Relaxed point defects in O3La3Se2Cu (P4/nmm)

Each is one defect in a periodic cell, named by the atoms that it adds and removes. Nearby atoms may have rearranged, and its site needn't be the most stable one. Unless it was free, the lattice is the bulk crystal's, which may come from another functional.

La in place of one Se atom (Cu10La31O30Se19, charge +5), relaxed in r2SCAN:
90
Lattice="8.072 -4.036 0 4.036 8.072 0 0 0 21.6213" pbc="T T T"
O 7.106 -3.045 0.06
O 9.049 -1.056 0.067
O 2.962 1.031 0.06
O 5.054 7.114 0.067
O 7.003 1.061 0.202
O 9.021 2.981 0.203
O 5.084 3.079 0.206
O 7.102 4.997 0.201
O 5.035 -1.006 0.324
O 3.016 5.049 0.32
La 0.998 1.011 1.494
La 9.03 0.976 1.558
La 4.996 1.052 1.561
La 9.106 5.008 1.558
La 5.074 5.085 1.56
Se 3.01 -0.996 3.182
Se 7.064 -1.014 3.184
Se 3.011 3.021 3.182
Se 7.06 3.029 3.227
Se 11.1 3.038 3.182
La 1.016 1.003 5.254
La 5.053 1.006 5.27
La 9.09 1.007 5.27
La 5.053 5.039 5.268
La 9.087 5.041 5.27
O 7.071 -3.031 6.431
O 5.051 -1.012 6.429
O 9.088 -1.014 6.425
O 3.032 1.005 6.431
O 7.071 1.005 6.434
O 5.05 3.023 6.431
O 9.089 3.024 6.431
O 3.035 5.041 6.434
O 7.069 5.042 6.434
O 5.051 7.059 6.426
La 3.031 -1.011 7.686
La 7.073 -1.016 7.685
La 3.031 3.021 7.686
La 7.07 3.025 7.688
La 11.109 3.024 7.687
Se 1.015 1.006 9.311
Se 5.058 1.008 9.297
Se 9.088 1.003 9.301
Se 5.051 5.042 9.316
Se 9.084 5.046 9.3
Cu 7.05 -3.044 10.719
Cu 5.031 -0.995 10.717
Cu 9.097 -1.022 10.719
Cu 3.051 1.008 10.717
Cu 7.08 1.025 10.718
Cu 5.033 3.012 10.717
Cu 9.074 3.026 10.714
Cu 7.079 5.029 10.719
Cu 3.016 5.059 10.721
Cu 5.062 7.073 10.719
Se 3.034 -1.019 12.192
Se 7.062 -1.006 12.177
Se 3.037 3.03 12.192
Se 7.063 3.026 12.196
Se 11.097 3.02 12.192
La 1.013 1.006 13.651
La 5.047 1.016 13.675
La 9.073 1.003 13.672
La 5.06 5.044 13.676
La 9.087 5.03 13.675
O 7.079 -3.045 14.993
O 5.048 -1.012 14.975
O 9.07 -1.023 14.987
O 3.018 1.02 14.996
O 7.053 1.035 15.042
O 5.079 3.038 15.042
O 9.054 3.008 15.038
O 3.031 5.042 14.981
O 7.082 5.011 15.047
O 5.064 7.071 14.99
La 3.046 -0.999 16.097
La 7.051 -1.024 16.093
La 3.017 3.039 16.094
La 7.069 3.021 16.128
La 11.115 3.009 16.092
Se 9.03 -0.057 18.44
Se 3.973 1.056 18.443
Se 10.146 5.001 18.437
Se 5.087 6.114 18.441
La 1.002 1.012 19.175
La 3.121 -1.087 20.732
La 6.947 -0.928 20.728
La 11.01 2.924 20.728
La 7.051 3.028 20.707
La 3.095 3.136 20.733

La in place of one Se atom (Cu10La31O30Se19, charge -1), loosely relaxed in r2SCAN:
90
Lattice="8.072 -4.036 0 4.036 8.072 0 0 0 21.6213" pbc="T T T"
O 7.062 -3.033 0.011
O 5.046 -1.013 0.021
O 9.079 -1.011 0.009
O 3.03 1.007 0.014
O 7.064 1.006 0.001
O 5.044 3.026 0.014
O 9.083 3.023 0.012
O 3.026 5.04 0.011
O 7.064 5.046 0.019
O 5.048 7.058 0.013
La 5.053 1.01 1.238
La 9.078 1.007 1.236
La 5.043 5.04 1.243
La 9.084 5.036 1.24
La 1.009 1.006 1.256
Se 3.008 -0.991 3.225
Se 7.057 -1.014 3.192
Se 2.998 3.003 3.218
Se 7.047 3.037 3.172
Se 11.105 3.019 3.204
La 9.044 0.937 5.133
La 0.997 1.015 5.106
La 4.931 1.064 5.154
La 9.131 5.025 5.155
La 5.083 5.109 5.18
O 7.05 -3.038 6.34
O 5.023 -0.951 6.321
O 7.003 1.071 6.29
O 9.049 2.957 6.346
O 5.061 3.065 6.347
O 3.014 5.015 6.294
O 7.1 5.028 6.372
O 9.041 -1.006 6.58
O 2.943 1.034 6.59
O 5.04 7.067 6.583
La 7.06 3.048 7.648
La 3.146 -1.115 7.75
La 6.907 -0.73 7.676
La 10.939 2.798 7.685
La 3.164 3.119 7.744
La 0.606 1.013 8.24
Se 9.222 5.047 9.311
Se 5.074 1.018 9.411
Se 9.052 1.072 9.394
Se 5.104 4.958 9.396
Cu 2.729 1.035 10.358
Cu 9.142 -1.205 10.477
Cu 5.164 7.257 10.453
Cu 7.499 -3.045 10.843
Cu 9.091 3.091 10.834
Cu 5.065 -1.06 10.879
Cu 7.039 0.946 10.901
Cu 5.025 3.01 10.907
Cu 3.024 5.057 10.881
Cu 7.19 5.053 10.858
Se 3.048 -1.046 12.316
Se 3.026 3.039 12.327
Se 7.088 3.021 12.32
Se 7.059 -1.017 12.377
Se 11.064 3.011 12.351
La 1.028 1 13.947
La 5.054 0.987 13.987
La 9.104 1 13.998
La 5.054 5.036 13.989
La 9.092 5.039 14.005
O 9.102 -1.025 15.248
O 3.037 0.993 15.244
O 5.06 7.06 15.237
O 7.086 -3.034 15.255
O 5.054 -1.018 15.291
O 7.076 1 15.269
O 5.06 3.012 15.257
O 9.091 3.017 15.286
O 3.046 5.037 15.286
O 7.07 5.03 15.283
La 3.031 -1.018 16.472
La 7.086 -1.021 16.465
La 3.043 3.008 16.462
La 7.073 3.013 16.479
La 11.12 3.025 16.468
Se 1.018 1.005 18.482
Se 5.046 1.008 18.48
Se 9.085 0.996 18.484
Se 5.048 5.04 18.484
Se 9.089 5.033 18.485
La 3.029 -1.009 20.386
La 7.061 -1.017 20.382
La 3.025 3.021 20.385
La 7.063 3.028 20.387
La 11.103 3.024 20.384

La in place of one Se atom (Cu10La31O30Se19, charge -3), relaxed in r2SCAN:
90
Lattice="8.072 -4.036 0 4.036 8.072 0 0 0 21.6213" pbc="T T T"
O 5.049 -1.006 0.003
O 9.081 -1.006 -0.001
O 3.031 1.01 0.004
O 7.066 1.009 0.001
O 5.049 3.027 0.004
O 9.086 3.026 0
O 3.028 5.046 -0.001
O 7.067 5.047 -0.001
O 5.048 7.063 0
La 5.051 1.013 1.25
La 5.046 5.045 1.244
La 9.088 5.045 1.23
La 1.01 1.011 1.261
La 9.087 1.008 1.251
Se 2.97 -1.021 3.12
Se 7.026 -1.007 3.112
Se 2.981 3.03 3.12
Se 7.016 3.015 3.105
Se 11.061 3.007 3.119
La 0.878 1.001 5.118
La 8.968 4.996 5.094
La 8.95 0.934 5.192
La 4.852 1.009 5.191
La 4.962 5.091 5.168
O 6.891 -3.058 6.249
O 4.907 -1.058 6.306
O 2.895 1.032 6.305
O 6.929 0.992 6.345
O 8.939 2.976 6.317
O 4.97 3.064 6.343
O 6.984 4.978 6.333
O 2.953 5.064 6.3
O 8.963 -1.038 6.484
O 4.963 7.08 6.492
La 6.875 -1.012 7.658
La 6.962 2.961 7.664
La 10.922 3.037 7.668
La 3.031 -1.276 7.759
La 3.069 3.246 7.774
La 1.407 1.023 8.37
Se 9.044 1.157 9.347
Se 4.971 0.954 9.35
Se 5.003 4.942 9.417
Se 8.919 4.999 9.411
Cu 7.249 -2.971 10.104
Cu 8.825 -1.142 10.439
Cu 4.803 7.267 10.456
Cu 7.02 0.942 10.766
Cu 5.192 2.918 10.835
Cu 5.241 -1.041 10.852
Cu 9.233 3.062 10.915
Cu 2.936 5.095 10.858
Cu 6.975 5.078 10.922
Cu 2.457 1.036 10.991
Se 3.197 -1.04 12.411
Se 7.153 -0.933 12.435
Se 7.161 3.015 12.364
Se 11.176 3.007 12.415
Se 3.202 3.081 12.386
La 1.107 1.022 13.91
La 5.15 1.018 13.982
La 9.192 1.015 13.984
La 5.148 5.05 13.982
La 9.186 5.068 13.975
O 7.17 -3.012 15.259
O 5.152 -0.997 15.317
O 9.187 -1.008 15.253
O 3.119 1.017 15.255
O 7.17 1.027 15.311
O 5.155 3.037 15.309
O 9.179 3.039 15.283
O 3.13 5.051 15.315
O 7.166 5.052 15.298
O 5.14 7.081 15.25
La 3.121 -0.992 16.448
La 11.207 3.049 16.448
La 7.181 -1.002 16.457
La 3.128 3.025 16.456
La 7.175 3.039 16.48
Se 1.059 1.016 18.491
Se 5.084 1.02 18.506
Se 9.129 1.009 18.508
Se 9.131 5.049 18.496
Se 5.088 5.058 18.505
La 3.028 -1.004 20.388
La 7.065 -1.007 20.382
La 3.028 3.026 20.392
La 7.063 3.026 20.389
La 11.104 3.026 20.382
O 7.065 -3.027 21.613

La in place of one Se atom (Cu10La31O30Se19, charge +2, atomic moments summing to 0.7 μB), relaxed in r2SCAN:
90
Lattice="8.072 -4.036 0 4.036 8.072 0 0 0 21.6213" pbc="T T T"
O 5.045 -1.009 0.007
O 9.082 3.025 -0.001
O 3.026 5.045 0.004
La 1.009 1.008 1.172
La 5.047 1.015 1.193
La 9.077 1.011 1.196
La 5.049 5.045 1.193
La 9.08 5.04 1.194
Se 7.063 3.03 3.226
Se 3.005 -0.963 3.292
Se 7.085 -1.049 3.292
Se 2.98 3.002 3.299
Se 11.147 3.055 3.294
La 1.011 1.011 4.983
La 9.035 0.931 5.099
La 4.97 1.058 5.097
La 9.156 4.999 5.096
La 5.091 5.126 5.098
O 5.043 -1.008 6.273
O 7.01 1.041 6.328
O 9.046 2.973 6.324
O 5.082 3.084 6.322
O 3.028 5.047 6.279
O 7.116 5.015 6.328
O 7.124 -3.042 6.59
O 9.064 -1.079 6.579
O 2.967 1.027 6.591
O 5.064 7.137 6.58
La 6.881 -0.817 7.647
La 7.063 3.028 7.605
La 3.205 -1.201 7.65
La 10.901 2.852 7.651
La 3.229 3.205 7.651
La 1.01 1.013 8.187
Se 9.039 0.837 9.364
Se 4.943 1.071 9.363
Se 9.198 4.983 9.367
Se 5.087 5.206 9.372
Cu 7.266 -3.031 10.766
Cu 9.095 -1.39 10.844
Cu 5.03 -0.992 10.834
Cu 2.823 0.989 10.765
Cu 6.994 1.062 10.823
Cu 9.058 2.881 10.823
Cu 5.081 3.149 10.821
Cu 7.166 4.988 10.813
Cu 3.012 5.055 10.817
Cu 5.026 7.429 10.833
Se 7.05 -0.995 12.25
Se 3.03 -1.035 12.255
Se 3.054 3.034 12.252
Se 7.07 3.028 12.292
Se 11.075 3.014 12.266
La 1.009 1.009 14.005
La 5.04 1.008 14.018
La 9.083 1.004 14.018
La 5.04 5.048 14.017
La 9.085 5.047 14.019
O 7.066 -3.025 15.236
O 5.045 -1.008 15.24
O 9.081 -1.012 15.231
O 3.024 1.009 15.235
O 7.063 1.009 15.241
O 5.044 3.027 15.239
O 9.081 3.027 15.24
O 3.026 5.044 15.246
O 7.061 5.045 15.241
O 5.044 7.066 15.23
La 3.025 -1.009 16.479
La 7.064 -1.007 16.481
La 3.027 3.026 16.482
La 7.063 3.027 16.485
La 11.098 3.029 16.479
Se 1.01 1.01 18.447
Se 5.04 1.007 18.447
Se 9.081 1.007 18.447
Se 9.087 5.045 18.445
Se 5.041 5.051 18.446
La 3.034 -1.01 20.35
La 11.095 3.022 20.349
La 7.056 -1.007 20.351
La 3.028 3.033 20.35
La 7.063 3.027 20.351
O 7.059 -3.03 21.608
O 9.078 -1.004 21.611
O 3.032 1.012 21.609
O 7.062 1.009 21.618
O 5.044 3.029 21.619
O 7.064 5.046 21.618
O 5.048 7.059 21.609

La in place of one Se atom (Cu10La31O30Se19, charge +4, atomic moments summing to 0.5 μB), relaxed in r2SCAN:
90
Lattice="8.072 -4.036 0 4.036 8.072 0 0 0 21.6213" pbc="T T T"
O 7.052 -3.042 0.245
O 9.054 -1.004 0.246
O 3.024 1.031 0.246
O 7.032 1.048 0.182
O 9.036 3.006 0.186
O 5.074 3.053 0.184
O 7.08 5.011 0.183
O 5.056 7.063 0.245
O 5.039 -1.006 0.271
O 3.018 5.048 0.265
La 1.001 1.011 1.548
La 5.036 1.032 1.542
La 9.055 1.008 1.543
La 9.075 5.029 1.542
La 5.054 5.05 1.539
Se 3.026 -1.022 3.256
Se 7.057 -0.999 3.254
Se 3.037 3.031 3.256
Se 7.059 3.027 3.25
Se 11.081 3.024 3.256
La 1.014 1.007 5.243
La 5.05 1.005 5.25
La 9.089 1.006 5.249
La 5.047 5.043 5.248
La 9.086 5.043 5.248
O 7.069 -3.029 6.439
O 5.049 -1.011 6.437
O 9.087 -1.013 6.434
O 3.03 1.005 6.439
O 7.069 1.009 6.438
O 5.05 3.025 6.434
O 9.085 3.026 6.435
O 3.032 5.043 6.445
O 7.066 5.043 6.437
O 5.048 7.062 6.435
La 3.029 -1.011 7.67
La 7.07 -1.011 7.667
La 3.033 3.023 7.67
La 7.067 3.027 7.67
La 11.104 3.026 7.671
Se 1.011 1.005 9.314
Se 5.053 1.008 9.304
Se 9.088 1.003 9.307
Se 5.048 5.043 9.325
Se 9.082 5.047 9.307
Cu 7.05 -3.045 10.721
Cu 5.03 -0.995 10.72
Cu 9.096 -1.023 10.719
Cu 3.039 1.01 10.719
Cu 7.079 1.023 10.716
Cu 5.03 3.012 10.718
Cu 9.084 3.025 10.712
Cu 7.078 5.029 10.719
Cu 3.015 5.059 10.724
Cu 5.063 7.075 10.722
Se 3.032 -1.018 12.198
Se 7.062 -1.007 12.182
Se 3.034 3.029 12.198
Se 7.064 3.024 12.195
Se 11.099 3.022 12.199
La 1.014 1.005 13.671
La 5.046 1.022 13.672
La 9.066 1.003 13.67
La 5.062 5.041 13.671
La 9.087 5.024 13.67
O 7.064 -3.048 14.982
O 5.049 -1.013 14.953
O 9.067 -1.01 14.977
O 3.033 1.023 14.987
O 7.043 1.042 15.04
O 5.084 3.046 15.038
O 9.047 3 15.035
O 3.029 5.042 14.962
O 7.089 5.003 15.042
O 5.067 7.056 14.98
La 3.061 -1.013 16.087
La 7.038 -1.013 16.083
La 11.102 2.996 16.085
La 3.028 3.052 16.088
La 7.067 3.023 16.152
Se 9.009 0.023 18.421
La 1.003 1.005 18.424
Se 4.055 1.07 18.43
Se 10.065 4.987 18.422
Se 5.107 6.025 18.425
La 7.055 3.03 20.697
La 3.048 -1.003 20.764
La 7.028 -1.009 20.76
La 11.093 3.004 20.763
La 3.016 3.058 20.763

La in place of one Se atom (Cu10La31O30Se19, charge -2, atomic moments summing to 1.9 μB), loosely relaxed in r2SCAN:
90
Lattice="8.072 -4.036 0 4.036 8.072 0 0 0 21.6213" pbc="T T T"
O 7.05 -3.033 0.024
O 5.038 -1.011 0.019
O 9.072 -1.005 0.024
O 3.03 1.007 0.019
O 7.057 1.005 0.008
O 5.04 3.023 0.009
O 9.074 3.022 0.016
O 3.02 5.042 0.014
O 7.056 5.041 0.011
O 5.041 7.05 0.025
La 1.006 1.007 1.306
La 5.041 1.008 1.253
La 9.073 1.007 1.253
La 5.038 5.035 1.251
La 9.071 5.041 1.25
Se 3.028 -1.009 3.191
Se 7.06 -1.01 3.189
Se 3.021 3.026 3.191
Se 7.062 3.032 3.153
Se 11.095 3.031 3.186
La 1.007 1.019 5.027
La 9.049 0.951 5.169
La 4.969 1.056 5.169
La 9.168 5.014 5.173
La 5.078 5.124 5.165
O 5.052 -1.001 6.312
O 7.017 1.054 6.349
O 5.082 3.084 6.343
O 7.116 5.016 6.344
O 3.027 5.058 6.306
O 9.055 2.988 6.357
O 7.065 -3.033 6.503
O 9.057 -0.987 6.508
O 3.028 1.029 6.501
O 5.069 7.054 6.505
La 3.173 -1.167 7.711
La 6.929 -0.829 7.712
La 10.959 2.887 7.728
La 7.064 3.039 7.659
La 3.174 3.176 7.716
La 1.015 1.005 8.135
Se 5.08 1.021 9.377
Se 9.056 1.089 9.399
Se 5.059 4.999 9.395
Se 9.098 5.05 9.377
Cu 9.195 -1.189 10.455
Cu 2.785 1.089 10.459
Cu 5.126 7.286 10.498
Cu 7.469 -3.06 10.619
Cu 7.109 5.09 10.843
Cu 5.02 -0.993 10.874
Cu 7.05 0.945 10.881
Cu 5 3.013 10.871
Cu 9.067 3.09 10.874
Cu 3.02 5.036 10.897
Se 7.059 -1.035 12.332
Se 7.048 3.016 12.328
Se 3.025 -1.042 12.353
Se 3.065 3.043 12.401
Se 11.031 2.991 12.387
La 1.006 0.988 13.923
La 5.045 0.982 13.986
La 9.088 0.991 13.993
La 5.032 5.028 13.994
La 9.075 5.026 13.989
O 7.066 -3.042 15.245
O 9.081 -1.04 15.243
O 3.021 0.982 15.245
O 5.04 7.055 15.243
O 5.043 -1.029 15.281
O 7.062 0.989 15.277
O 5.05 3.002 15.281
O 9.07 3.01 15.289
O 3.025 5.027 15.311
O 7.057 5.021 15.286
La 3.017 -1.027 16.46
La 7.07 -1.034 16.457
La 3.023 2.994 16.458
La 7.059 3.006 16.484
La 11.101 3.019 16.463
Se 1.005 0.998 18.476
Se 5.03 1 18.485
Se 9.075 0.987 18.49
Se 5.041 5.043 18.493
Se 9.084 5.035 18.483
La 3.016 -1.004 20.401
La 7.06 -1.024 20.4
La 3.011 3.019 20.403
La 7.06 3.025 20.392
La 11.099 3.031 20.403

La in place of one Cu atom (Cu9La31O30Se20, charge +2), loosely relaxed in r2SCAN:
90
Lattice="8.072 -4.036 0 4.036 8.072 0 0 0 21.6213" pbc="T T T"
O 9.083 -1.01 -0.002
O 9.083 3.026 -0.001
O 5.046 7.063 -0.001
La 1.012 1.008 1.217
La 5.047 1.008 1.216
La 9.083 1.007 1.213
La 5.046 5.043 1.212
La 9.082 5.045 1.212
Se 3.028 -1.014 3.163
Se 7.066 -1.013 3.157
Se 3.028 3.015 3.162
Se 7.065 3.02 3.154
Se 11.099 3.027 3.153
La 1.013 0.996 5.013
La 5.039 1.01 5.012
La 9.067 1.008 4.987
La 5.045 5.038 4.989
La 9.094 5.031 4.989
O 3.021 5.038 6.248
O 7.068 5.036 6.25
O 7.06 -3.044 6.253
O 5.042 -1.019 6.257
O 9.083 -1.012 6.257
O 3.027 1.002 6.303
O 7.065 1.011 6.255
O 5.043 3.029 6.274
O 9.08 3.02 6.256
O 5.046 7.046 6.272
La 3.031 -1.058 7.426
La 7.062 -1.017 7.438
La 3.021 3.06 7.424
La 7.08 3.027 7.461
La 11.08 3.012 7.461
Se 0.773 1.022 9.213
Se 5.286 0.985 9.225
Se 9.073 1.044 9.243
Se 5.032 5.043 9.235
Se 9.087 5.004 9.248
Cu 7.124 5.017 10.696
Cu 2.934 5.096 10.723
Cu 5.256 -1.215 10.769
Cu 8.859 -0.801 10.761
La 3.024 1.019 10.814
Cu 9.086 3.03 10.811
Cu 5.256 3.241 10.822
Cu 4.849 6.839 10.835
Cu 7.024 -3.105 10.901
Cu 7.109 1.11 10.904
Se 3.012 -1.252 12.391
Se 7.067 -1.006 12.363
Se 7.094 3.049 12.368
Se 11.073 3.024 12.37
Se 3.045 3.277 12.406
La 0.973 1.009 14.189
La 5.093 1.018 14.188
La 9.076 1.029 14.156
La 5.049 5.049 14.177
La 9.095 5.031 14.158
O 5.061 -1.003 15.338
O 9.074 -1.008 15.34
O 3.033 1.013 15.313
O 7.068 -3.029 15.369
O 7.068 1.017 15.37
O 5.053 3.027 15.356
O 9.085 3.03 15.356
O 7.078 5.048 15.365
O 3.022 5.05 15.366
O 5.046 7.07 15.356
La 3.04 -0.998 16.602
La 7.067 -1.006 16.629
La 3.024 3.026 16.602
La 7.073 3.044 16.629
La 11.097 3.018 16.629
Se 1.019 1.012 18.452
Se 5.044 1.008 18.457
Se 9.083 1.011 18.466
Se 5.046 5.046 18.462
Se 9.083 5.048 18.462
La 3.026 -1.009 20.402
La 7.064 -1.012 20.407
La 3.029 3.025 20.402
La 7.064 3.026 20.405
La 11.1 3.026 20.405
O 7.066 -3.029 21.619
O 5.045 -1.01 21.618
O 3.029 1.008 21.619
O 7.064 1.008 21.617
O 5.047 3.025 21.619
O 3.028 5.043 21.619
O 7.064 5.045 21.619

La in place of one Cu atom (Cu9La31O30Se20, charge +1, atomic moments summing to 0.6 μB), relaxed in r2SCAN:
90
Lattice="8.072 -4.036 0 4.036 8.072 0 0 0 21.6213" pbc="T T T"
La 1.016 1.003 1.211
La 5.051 1.001 1.212
La 9.086 1 1.209
La 5.049 5.033 1.207
La 9.085 5.037 1.21
Se 3.04 -1.145 3.126
Se 7.08 -1.142 3.115
Se 3.048 2.89 3.127
Se 7.092 2.888 3.121
Se 11.116 2.903 3.116
La 1.025 0.743 4.992
La 5.082 0.748 5
La 9.087 0.775 4.973
La 5.096 4.796 4.972
La 9.106 4.784 4.994
O 7.077 -3.283 6.221
O 5.07 -1.27 6.213
O 9.102 -1.247 6.208
O 3.047 0.758 6.222
O 7.099 0.769 6.239
O 5.087 2.791 6.229
O 3.059 4.806 6.19
O 5.072 6.799 6.226
O 9.093 2.78 6.251
O 7.088 4.787 6.259
La 3.053 2.813 7.338
La 3.054 -1.278 7.441
La 7.086 -1.273 7.445
La 7.1 2.77 7.486
La 11.116 2.768 7.452
Se 5.159 0.646 9.012
Se 0.833 0.664 9.09
Se 9.201 0.806 9.157
Se 5.049 4.791 9.277
Se 9.111 4.834 9.275
Cu 5.042 -1.209 10.716
La 3.022 1.385 10.743
Cu 9.151 2.761 10.748
Cu 7.115 5.052 10.709
Cu 5.042 6.855 10.73
Cu 7.087 -2.952 10.806
Cu 3.077 5.158 10.811
Cu 6.128 1.179 11.208
Cu 8.982 -0.136 11.257
Cu 5.125 3.464 11.298
Se 3.002 -1.014 12.266
Se 7.032 -0.926 12.276
Se 11.146 3.147 12.311
Se 7.26 3.143 12.351
Se 2.971 3.447 12.664
La 9.088 5.243 14.124
La 0.962 1.234 14.181
La 5.069 1.244 14.17
La 9.077 1.271 14.207
La 5.041 5.29 14.182
O 5.048 -0.802 15.322
O 3.014 1.221 15.337
O 7.055 -2.818 15.361
O 9.055 -0.797 15.375
O 7.058 1.232 15.394
O 5.05 3.256 15.367
O 9.086 3.27 15.39
O 3.026 5.289 15.425
O 7.077 5.269 15.352
O 5.046 7.296 15.366
La 3.042 -0.779 16.594
La 7.045 -0.788 16.616
La 3.02 3.246 16.602
La 7.059 3.274 16.62
La 11.099 3.261 16.647
Se 1.014 1.13 18.468
Se 5.041 1.13 18.463
Se 9.077 1.124 18.478
Se 5.051 5.159 18.469
Se 9.079 5.171 18.476
La 3.03 -1.025 20.393
La 7.069 -1.027 20.395
La 3.031 3.01 20.395
La 7.069 3.013 20.397
La 11.104 3.014 20.4
O 7.069 -3.037 21.611
O 5.049 -1.021 21.612
O 9.087 -1.021 21.612
O 3.033 0.997 21.608
O 7.068 0.998 21.603
O 5.05 3.012 21.609
O 9.087 3.014 21.614
O 3.033 5.034 21.607
O 7.068 5.035 21.609
O 5.05 7.051 21.616

Cu in place of one O atom (Cu11La30O29Se20, charge +1), relaxed in r2SCAN:
90
Lattice="8.072 -4.036 0 4.036 8.072 0 0 0 21.6213" pbc="T T T"
O 5.006 -1.009 0.006
O 9.129 -1.004 0.004
O 7.059 0.99 0.043
O 9.101 3.017 0.037
O 7.081 4.962 0.044
O 5.106 7.098 0.023
O 7.069 -3.003 0.082
O 3.076 5.124 0.064
La 5.033 1.008 1.213
La 9.108 0.991 1.278
La 9.077 5.023 1.308
La 5.085 5.077 1.289
La 0.927 1.025 1.418
Se 3.021 -0.977 3.146
Se 3.013 2.998 3.143
Se 7.043 -1 3.165
Se 7.049 3.022 3.174
Se 11.105 3.03 3.195
La 5.044 1.012 5.15
La 1.008 1.006 5.189
La 9.076 1.01 5.163
La 5.043 5.044 5.165
La 9.08 5.044 5.17
O 7.058 -3.028 6.398
O 5.042 -1.007 6.374
O 9.078 -1.006 6.383
O 3.028 1.009 6.39
O 7.059 1.01 6.382
O 5.041 3.028 6.373
O 9.078 3.025 6.38
O 3.025 5.043 6.384
O 7.06 5.046 6.385
O 5.045 7.059 6.389
La 3.03 -1.01 7.641
La 7.058 -1.004 7.639
La 3.028 3.028 7.639
La 7.058 3.026 7.634
La 11.095 3.022 7.643
Se 1.005 1.008 9.325
Se 5.045 1.01 9.329
Se 9.08 1.008 9.326
Se 5.043 5.044 9.345
Se 9.078 5.047 9.326
Cu 7.047 -3.043 10.809
Cu 5.027 -0.994 10.809
Cu 9.094 -1.024 10.806
Cu 3.022 1.01 10.812
Cu 7.078 1.025 10.809
Cu 5.027 3.013 10.812
Cu 9.077 3.026 10.809
Cu 7.078 5.03 10.812
Cu 3.011 5.06 10.812
Cu 5.059 7.079 10.81
Se 3.023 -1.011 12.296
Se 7.059 -1.01 12.276
Se 3.019 3.031 12.296
Se 7.057 3.026 12.295
Se 11.096 3.028 12.296
La 0.984 1.01 13.98
La 5.039 1.013 13.964
La 9.069 1.005 13.978
La 5.038 5.048 13.981
La 9.073 5.04 13.98
O 5.033 -1.006 15.221
O 9.066 -1.01 15.241
O 3.013 1.011 15.226
O 7.052 1.011 15.233
O 5.037 3.027 15.227
O 9.068 3.021 15.234
O 3.018 5.038 15.239
O 7.056 5.046 15.243
O 5.032 7.066 15.24
O 7.046 -3.027 15.253
La 3.023 -1.003 16.432
La 3.02 3.02 16.434
La 7.036 -0.994 16.458
La 7.051 3.021 16.46
La 11.073 3.018 16.46
Se 0.902 1.024 18.38
Se 5.054 0.993 18.447
Se 5.087 5.063 18.427
Se 9.097 1.029 18.466
Se 9.098 4.992 18.452
La 3.15 -1.323 20.247
La 3.148 3.356 20.251
La 7.102 -1.006 20.423
La 7.098 2.951 20.406
La 11.136 3.097 20.437
Cu 1.959 1.017 20.507
O 5.013 3.006 21.619

Cu in place of one O atom (Cu11La30O29Se20, charge +3), relaxed in r2SCAN:
90
Lattice="8.072 -4.036 0 4.036 8.072 0 0 0 21.6213" pbc="T T T"
O 9.078 2.949 0.005
O 3.015 4.972 0.004
O 7.061 4.969 0
La 1.005 0.927 1.144
La 5.038 0.933 1.136
La 9.073 0.932 1.193
La 5.033 4.963 1.177
La 9.091 4.96 1.176
Se 3.034 -1.034 2.996
Se 7.041 -0.941 3.279
Se 7.105 3.077 3.305
Se 11.114 3.075 3.335
Se 3.039 3.002 3.355
La 0.774 1.225 4.979
La 5.283 1.159 4.972
Cu 2.971 -0.75 5.234
La 9.181 1.097 5.173
La 5.009 5.046 5.163
La 9.022 5.056 5.154
O 4.691 -0.743 6.311
O 5.328 7.353 6.331
O 6.999 -2.862 6.387
O 9.203 -1.006 6.43
O 7.113 1.038 6.378
O 4.94 2.978 6.411
O 9.108 3.103 6.432
O 7.01 5.079 6.454
O 3.111 5.187 6.49
La 7.085 -0.899 7.68
La 7.059 3.055 7.683
La 11.13 3.185 7.668
La 3.043 3.25 7.826
La 3.023 -1.114 8.026
Se 1.06 1.099 9.252
Se 5.001 1.059 9.258
Se 9.064 1.092 9.298
Se 9.134 5.097 9.316
Se 5.028 5.101 9.381
Cu 7.13 -2.984 10.841
Cu 9.092 -0.957 10.816
Cu 5.07 -0.906 10.83
Cu 7.038 1.041 10.828
Cu 5.031 3.003 10.838
Cu 9.069 3.081 10.841
Cu 7.113 5.027 10.849
Cu 5.016 7.214 10.84
Cu 3.019 1.065 10.87
Cu 2.955 5.098 10.858
Se 3.026 -0.985 12.232
Se 7.075 -0.972 12.251
Se 7.052 3.044 12.264
Se 3.024 3.073 12.275
Se 11.093 3.074 12.267
La 1.013 1.034 14.044
La 5.046 1.032 14.045
La 9.081 1.031 14.046
La 5.045 5.068 14.039
La 9.085 5.067 14.041
O 5.047 -0.989 15.246
O 5.049 7.085 15.248
O 7.065 -3.003 15.256
O 9.082 -0.986 15.256
O 3.03 1.029 15.256
O 7.064 1.03 15.26
O 9.082 3.05 15.251
O 5.048 3.05 15.252
O 3.03 5.067 15.257
O 7.064 5.066 15.252
La 3.03 -0.986 16.5
La 7.063 -0.985 16.504
La 3.032 3.05 16.501
La 7.065 3.053 16.504
La 11.102 3.053 16.499
Se 1.002 0.98 18.449
Se 5.042 0.98 18.449
Se 9.078 5.006 18.447
Se 9.087 0.979 18.451
Se 5.04 5.018 18.45
La 3.025 -1.099 20.327
La 7.059 -1.081 20.333
La 11.086 2.943 20.34
La 3.018 2.96 20.334
La 7.065 2.955 20.341
O 7.062 -3.1 21.598
O 5.044 -1.084 21.601
O 9.075 -1.073 21.617
O 3.019 0.936 21.582
O 7.066 0.941 21.611
O 5.039 2.962 21.605
O 5.038 6.983 21.6
